Relaxed crystal structures

RhVO4 (Imma), relaxed in r2SCAN+U:
{"group": "Imma", "cell": {"a": 6.131, "b": 6.172, "c": 6.577}, "sites": [["Rh", "4c", 0.25, 0.25, 0.25], ["V", "4e", 0, 0.25, 0.7082], ["O", "8h", 0, 0.0419, 0.229], ["O", "8i", 0.222, 0.25, 0.5523]]}

Ga2V4O13 (C2/m), relaxed in r2SCAN+U:
{"group": "C2/m", "cell": {"a": 11.917, "b": 3.61, "c": 10.415, "beta": 101.12}, "sites": [["Ga", "4i", 0.7116, 0, 0.3854], ["V", "4i", 0.412, 0, 0.347], ["V", "4i", 0.6512, 0, 0.0288], ["O", "4i", 0.5566, 0, 0.3969], ["O", "4i", 0.8813, 0, 0.3779], ["O", "4i", 0.2526, 0, 0.4066], ["O", "4i", 0.6756, 0, 0.1873], ["O", "4i", 0.385, 0, 0.1886], ["O", "4i", 0.8171, 0, -0.0003], ["O", "2b", 0, 0.5, 0]]}
